Trigonal FrK2Au3Sb2 from first principles

FrK2Au3Sb2 was built from FrRb2Ag3Sb2 (R-3m; itself a constructed crystal) by replacing Rb by K, then replacing Ag by Au.

How was it computed?
We optimised the atoms and lattice with plane-wave r2SCAN in VASP, keeping the symmetry. We then ran the hybrid HSE06 (VASP) on the result. For comparison we relaxed it with PBEsol (VASP) and the machine-learned potential PET-MAD-S 1.6.

Computing times, on virtual CPUs of a shared AMD EPYC server
Method | k-points | One run
r2SCAN (VASP) | 8×8×8 | 4.3 min on 16 CPUs
PBEsol (VASP) | 8×8×8 | 2.6 min on 4 CPUs
HSE06 (VASP) | 4×4×4 | 16 min on 16 CPUs
PET-MAD-S 1.6 | n/a | under 1 s on 1 CPU
One run is the wall time to compute the 8-atom cell from scratch, at fixed geometry with those k-points, plus any analysis of its bands, orbitals and charges, which differs between methods.

Spin-orbit coupling is left out of the properties listed below, though the crystal holds Sb.

Where are the atoms?
The crystal is trigonal, R-3m (No. 166, hexagonal axes), with a = 6.448 Å, c = 21.898 Å. Its sites are K 6c (0, 0, 0.4201); Au 9d (0, 1/2, 1/2); Sb 6c (0, 0, 0.2540); Fr 3a (0, 0, 0).

What does the calculation predict?
Property | Method and value
Band gap (eV) | r2SCAN gives 1.20, HSE06 gives 1.44, PBEsol gives 0.79
Formation energy (eV/atom) | r2SCAN gives −0.565, PBEsol gives −0.424, PET-MAD-S 1.6 gives −0.548
Volume per atom (Å³) | r2SCAN gives 32.85, PBEsol gives 31.16, PET-MAD-S 1.6 gives 33.05
Bulk modulus (GPa) | PET-MAD-S 1.6 gives 24
Harmonic-mean hole mass (m_e) | r2SCAN gives 0.38

In r2SCAN the gap is nearly direct; the valence edge is mainly Sb p and Au d; the conduction edge is mainly Au p.

What is known of its stability?
At 0 K, PET-MAD-S 1.6 finds no imaginary vibration in a supercell of 64 atoms.